Relaxed structures: I-42d CaGeN2(110) on P-3m1 Pr2O3(0001)

2 cells of CaGeN2(110) on 4 of Pr2O3(0001), with [001] along [1-100]; the film is strained by +1.0% and −4.9% in the plane and +1.3% along its normal. The learned potential PET-MAD placed the film on the substrate, for up to three pairs of terminations. DFT then relaxed up to 6 Å on each side of the interface, with the rest of the substrate held and the rest of the film rigid, and the same atoms of each slab alone.

The interface (20 Ca, 20 Ge, 40 N, 36 O and 24 Pr atoms), relaxed in r2SCAN+rVV10:
140
Lattice="0 6.7234 0 -7.7636 0 0 0 0 50.4" pbc="T T F"
O -3.883 2.239 6.98
O -0.001 2.239 6.98
O -5.823 5.6 6.98
O -1.942 5.6 6.98
Pr -5.825 1.116 7.637
Pr -1.943 1.116 7.637
Pr -3.884 4.478 7.637
Pr -0.002 4.478 7.637
O -7.761 0.006 9.19
O -3.879 0.006 9.19
O -5.82 3.368 9.19
O -1.938 3.368 9.19
Pr -3.884 2.24 10.705
Pr -0.002 2.24 10.705
Pr -5.825 5.601 10.705
Pr -1.943 5.601 10.705
O -5.821 1.121 11.388
O -1.939 1.121 11.388
O -7.762 4.483 11.388
O -3.88 4.483 11.388
O -3.882 2.241 13.179
O 0 2.241 13.179
O -5.823 5.603 13.179
O -1.941 5.603 13.179
Pr -5.823 1.121 13.828
Pr -1.941 1.121 13.828
Pr -3.882 4.482 13.828
Pr 0 4.482 13.828
O -3.882 0 15.315
O 0 0 15.315
O -5.823 3.362 15.315
O -1.941 3.362 15.315
Pr -3.882 2.241 16.802
Pr 0 2.241 16.802
Pr -5.823 5.603 16.802
Pr -1.941 5.603 16.802
O -5.823 1.121 17.452
O -1.941 1.121 17.452
O -3.882 4.482 17.452
O 0 4.482 17.452
O -3.918 2.251 19.165
O -5.867 5.615 19.244
O -1.913 5.598 19.208
O -7.72 2.255 19.287
Pr -5.772 1.101 19.905
Pr -1.968 1.151 19.858
Pr -3.886 4.497 19.869
Pr -0.019 4.487 19.916
O -3.604 0.071 21.261
O -2.349 3.325 21.34
O -5.892 3.456 21.512
O -7.663 6.712 21.553
Pr -7.192 2.074 23.045
Pr -2.299 5.721 22.968
Pr -3.484 2.325 23.09
Pr -6.319 5.37 23.104
O -0.583 4.256 23.296
O -5.224 0.792 23.417
O -4.265 4.478 23.85
O -1.422 1.263 23.993
N -6.459 3.045 25.127
N -2.463 5.879 25.356
Ca -1.064 3.821 25.473
Ge -1.139 0.334 25.637
Ca -4.738 0.385 25.596
Ge -4.863 3.758 25.56
N -3.322 2.768 25.722
N -7.108 6.512 25.75
N -5.096 4.824 27.049
N -1.349 1.302 27.187
Ca -6.863 2.138 27.313
Ge -6.791 5.551 27.364
Ge -2.973 2.147 27.457
Ca -2.858 5.413 27.58
N -0.599 4.631 27.708
N -4.629 1.403 27.813
N -2.656 3.125 29.015
N -6.472 6.281 29.065
Ca -4.943 3.826 29.342
Ge -4.88 0.478 29.39
Ca -0.935 0.491 29.402
Ge -0.962 3.842 29.365
N -7.144 2.929 29.654
N -3.202 6.45 29.726
N -5.182 1.314 31.009
N -1.3 4.676 31.009
Ge -6.814 2.162 31.315
Ca -2.932 2.163 31.314
Ca -6.814 5.524 31.314
Ge -2.932 5.524 31.315
N -0.683 1.319 31.623
N -4.565 4.681 31.623
N -6.506 3 32.954
N -2.624 6.362 32.954
Ca -4.872 0.483 33.263
Ge -0.992 0.482 33.263
Ge -4.874 3.844 33.263
Ca -0.991 3.844 33.263
N -3.24 2.997 33.569
N -7.122 6.359 33.569
N -1.3 1.314 34.904
N -5.182 4.676 34.904
Ca -6.814 2.163 35.209
Ge -2.932 2.162 35.209
Ge -6.814 5.524 35.209
Ca -2.932 5.524 35.209
N -4.565 1.319 35.518
N -0.683 4.681 35.518
N -2.624 3 36.848
N -6.506 6.362 36.848
Ge -4.874 0.482 37.157
Ca -0.991 0.483 37.157
Ca -4.872 3.844 37.157
Ge -0.992 3.844 37.157
N -7.122 2.997 37.464
N -3.24 6.359 37.464
N -5.184 1.314 38.793
N -1.302 4.676 38.793
Ca -2.949 2.13 39.054
Ge -6.812 2.154 39.109
Ca -6.83 5.491 39.054
Ge -2.93 5.515 39.109
N -0.695 1.33 39.382
N -4.577 4.692 39.382
N -6.496 2.974 40.772
N -2.614 6.336 40.772
Ge -0.992 0.488 41.005
Ge -4.873 3.85 41.005
Ca -4.911 0.389 41.072
Ca -1.03 3.751 41.072
N -3.262 2.99 41.256
N -7.144 6.352 41.256
N -1.221 1.438 42.598
N -5.103 4.8 42.598
Ge -2.978 1.932 42.704
Ge -6.86 5.294 42.704
Ca -6.821 2.31 43.199
Ca -2.94 5.672 43.199
N -4.319 1.019 43.349
N -0.437 4.381 43.349

The strained slab of I-42d CaGeN2(110) alone (20 Ca, 20 Ge and 40 N atoms), relaxed in r2SCAN+rVV10:
80
Lattice="0 6.7234 0 -7.7636 0 0 0 0 32" pbc="T T F"
N -6.273 2.699 6.891
N -2.391 6.061 6.891
Ca -4.894 0.633 7.044
Ca -1.012 3.994 7.045
Ge -1.044 0.252 7.531
Ge -4.926 3.613 7.531
N -3.164 3.124 7.634
N -7.046 6.486 7.634
N -1.333 1.297 8.984
N -5.215 4.657 8.985
Ca -6.86 2.082 9.165
Ge -2.938 2.171 9.227
Ca -2.978 5.444 9.165
Ge -6.82 5.533 9.227
N -4.559 1.284 9.455
N -0.677 4.647 9.455
N -2.644 3.014 10.853
N -6.526 6.376 10.853
Ge -4.878 0.478 11.124
Ge -0.997 3.84 11.124
Ca -1.016 0.454 11.185
Ca -4.898 3.816 11.186
N -7.132 2.999 11.441
N -3.25 6.361 11.441
N -5.189 1.319 12.772
N -1.308 4.68 12.772
Ge -6.821 2.167 13.078
Ca -2.939 2.167 13.077
Ca -6.821 5.529 13.077
Ge -2.939 5.529 13.078
N -0.691 1.324 13.386
N -4.573 4.686 13.386
N -6.513 3.005 14.717
N -2.631 6.367 14.717
Ca -4.88 0.487 15.026
Ge -0.999 0.486 15.025
Ge -4.881 3.848 15.025
Ca -0.998 3.849 15.026
N -3.247 3.002 15.332
N -7.129 6.364 15.332
N -1.308 1.319 16.666
N -5.189 4.68 16.666
Ca -6.821 2.167 16.971
Ge -2.939 2.167 16.972
Ge -6.821 5.529 16.972
Ca -2.939 5.529 16.971
N -4.573 1.324 17.28
N -0.691 4.686 17.28
N -2.631 3.005 18.611
N -6.513 6.367 18.611
Ge -4.881 0.486 18.92
Ca -0.998 0.487 18.92
Ca -4.88 3.849 18.92
Ge -0.999 3.848 18.92
N -7.129 3.002 19.226
N -3.247 6.364 19.226
N -5.191 1.319 20.556
N -1.309 4.68 20.556
Ca -2.956 2.134 20.817
Ca -6.838 5.496 20.817
Ge -6.819 2.158 20.871
Ge -2.938 5.52 20.871
N -0.703 1.335 21.144
N -4.585 4.697 21.144
N -6.504 2.979 22.535
N -2.622 6.341 22.535
Ca -4.919 0.394 22.835
Ge -0.999 0.493 22.768
Ca -1.037 3.756 22.835
Ge -4.881 3.854 22.768
N -3.27 2.995 23.019
N -7.152 6.357 23.019
N -1.229 1.443 24.361
N -5.111 4.804 24.361
Ge -2.986 1.937 24.467
Ge -6.868 5.299 24.467
Ca -6.829 2.315 24.962
Ca -2.947 5.677 24.962
N -4.326 1.024 25.112
N -0.445 4.386 25.112
